Computed properties of CsKCl2 (P-3m1)

The formula and the starting structure were drawn at random, so another structure may well be more stable.

Quantum ESPRESSO relaxed the cell in PBEsol, with GBRV 1.5 ultrasoft PBEsol pseudopotentials, cutoffs of 45 Ry for the orbitals and 360 Ry for the density, and Gaussian smearing of 0.02 eV. That geometry also served for G0W0@HSE06 (VASP). A copy was also relaxed with the machine-learned potential PET-OMAD-S and r2SCAN (GPAW).

Computing times, on virtual CPUs of a shared AMD EPYC server
Method | k-points | One run
PBEsol (Quantum ESPRESSO) | 8×8×4 | 1.8 min on 1 CPU
r2SCAN (GPAW) | 8×8×4 | not given
TASK (VASP) | 8×8×4 | not given
HSE06 (Quantum ESPRESSO) | 4×4×2 | 2.6 min on 2 CPUs
HSEsol (VASP) | 4×4×2 | not given
G0W0@HSE06 (VASP) | 3×3×2 | not given
QSGW (VASP) | 3×3×1 | not given
RPA@r2SCAN (VASP) | n/a | not given
G0W0+BSE (VASP) | 6×6×3 | not given
PET-OMAD-S | n/a | under 1 s on 1 CPU
One run is the wall time to compute the 4-atom cell from scratch, at fixed geometry with those k-points, plus any analysis of its bands, orbitals and charges, which differs between methods. The time of a method with +BSE in its name includes its semilocal bands and screening, but not the run whose gap it borrows. The RPA's time for a cell covers about twenty starts of its program, on the primitive cell and several k-meshes, which count as one run.

The G0W0@HSE06 gap is rough, as its basis and k-mesh aren't fully converged.

data_CsKCl2
_symmetry_space_group_name_H-M 'P-3m1'
_symmetry_Int_Tables_number 164
_cell_length_a 4.498
_cell_length_b 4.498
_cell_length_c 8.011
_cell_angle_alpha 90
_cell_angle_beta 90
_cell_angle_gamma 120
loop_
_atom_site_label
_atom_site_fract_x
_atom_site_fract_y
_atom_site_fract_z
Cl1 0.6667 0.3333 0.2743
K1 0 0 0.5
Cs1 0 0 0

Property | Method and value
Band gap (eV) | PBEsol gives 4.95, G0W0@HSE06 gives 8.13, r2SCAN gives 5.53
Formation energy (eV/atom) | PBEsol gives −1.978, PET-OMAD-S gives −1.961, r2SCAN gives −2.207
Volume per atom (Å³) | PBEsol gives 35.09, PET-OMAD-S gives 35.20, r2SCAN gives 36.41
Mean static permittivity | PBEsol gives 5.9
Bulk modulus (GPa) | PET-OMAD-S gives 15
Mean electronic permittivity | PBEsol gives 2.49
Shear modulus (GPa) | PET-OMAD-S gives 7

In PBEsol the gap is direct; the valence edge is mainly Cl p. QSGW tends to overestimate gaps. The self-consistent QSGW in the program VASP gives a band gap of 8.79 eV. Excitons were added by the Bethe-Salpeter equation (G0W0+BSE, in VASP), on PBEsol bands moved rigidly to the gap of G0W0@HSE06. In tests, such excitons' binding energies lay up to 35% above those of published calculations. The ions are held still. In a polar crystal their screening weakens the real binding, at times severalfold if it is well under 1 eV. The equation's k-mesh and limited bands can put its refractive index 5% off, or 10% near the absorption edge. Too narrow a borrowed gap puts the excitons too low by as much, and an index too high. In G0W0+BSE, the lowest direct exciton's binding energy is 1.00 eV, the lowest bright exciton's energy is 7.13 eV and the mean refractive index at 589 nm is 1.63. The binding energy counts from the smallest direct gap, and that exciton is bright.

At 0 K, PBEsol finds no imaginary vibration at the zone centre. The RPA's numerical error is about 5 meV per atom in a crystal with a clear gap and 15 in one without, or at times three times that, so it doesn't resolve smaller differences. In RPA@r2SCAN (VASP), at the PBEsol geometry and so with some strain energy, this crystal's formation energy from the elements is −2.218 eV/atom.